Relaxed structures: Y2CoNiO6

One point defect at a time was put into Y2CoNiO6: Co vacancy; Co-on-Y antisite. The perfect cell has 40 atoms. Its lattice was held, and the atoms relaxed.

Y2CoNiO6 (R-3), spin-polarized, relaxed in r2SCAN:
{"group": "R-3", "cell": {"a": 5.394, "c": 12.494}, "sites": [["Co", "3b", 0, 0, 0.5], ["Ni", "3a", 0, 0, 0], ["O", "18f", 0.0153, 0.5954, 0.2506], ["Y", "6c", 0, 0, 0.254]]}

A neutral Co vacancy in Y2CoNiO6 (R-3), 40-atom cell, spin-polarized, relaxed in r2SCAN:
{"group": "R-3", "cell": {"a": 10.789, "c": 12.494}, "sites": [["Co", "9d", 0, 0.5, 0.5], ["Ni", "3a", 0, 0, 0], ["Ni", "9e", 0, 0.5, 0], ["O", "18f", 0.0003, 0.8022, 0.2512], ["O", "18f", 0.0058, 0.294, 0.2423], ["O", "18f", 0.0459, 0.186, 0.4206], ["O", "18f", 0.0585, 0.8689, 0.9282], ["Y", "6c", 0, 0, 0.3084], ["Y", "18f", 0.0067, 0.5017, 0.76]]}

A neutral Co vacancy in Y2CoNiO6 (R-3), 40-atom cell, spin-polarized, relaxed in PBEsol (doubtful):
{"group": "R-3", "cell": {"a": 10.703, "c": 12.243}, "sites": [["Co", "9d", 0, 0.5, 0.5], ["Ni", "3a", 0, 0, 0], ["Ni", "9e", 0, 0.5, 0], ["O", "18f", 0.0045, 0.2936, 0.2428], ["O", "18f", 0.006, 0.2038, 0.745], ["O", "18f", 0.0474, 0.1833, 0.4215], ["O", "18f", 0.0523, 0.8706, 0.9272], ["Y", "6c", 0, 0, 0.3028], ["Y", "18f", 0.0019, 0.4996, 0.7571]]}

A neutral Co-on-Y antisite in Y2CoNiO6 (R-3), 40-atom cell, spin-polarized, relaxed in PBEsol (doubtful):
{"group": "R3", "cell": {"a": 10.703, "c": 12.243}, "sites": [["Co", "3a", 0, 0, 0.3097], ["Co", "3a", 0, 0, 0.504], ["Co", "9b", 0.1679, 0.3445, 0.835], ["Ni", "3a", 0, 0, 0.0027], ["Ni", "9b", 0.0071, 0.5049, 0.9984], ["O", "9b", 0.0138, 0.3003, 0.2375], ["O", "9b", 0.024, 0.1493, 0.4079], ["O", "9b", 0.0395, 0.6727, 0.4269], ["O", "9b", 0.0553, 0.8721, 0.9227], ["O", "9b", 0.128, 0.4582, 0.4216], ["O", "9b", 0.1604, 0.1305, 0.588], ["O", "9b", 0.1608, 0.6714, 0.9134], ["O", "9b", 0.1867, 0.0565, 0.0642], ["Y", "3a", 0, 0, 0.7424], ["Y", "9b", 0.0137, 0.5071, 0.7526], ["Y", "9b", 0.1706, 0.8288, 0.579]]}
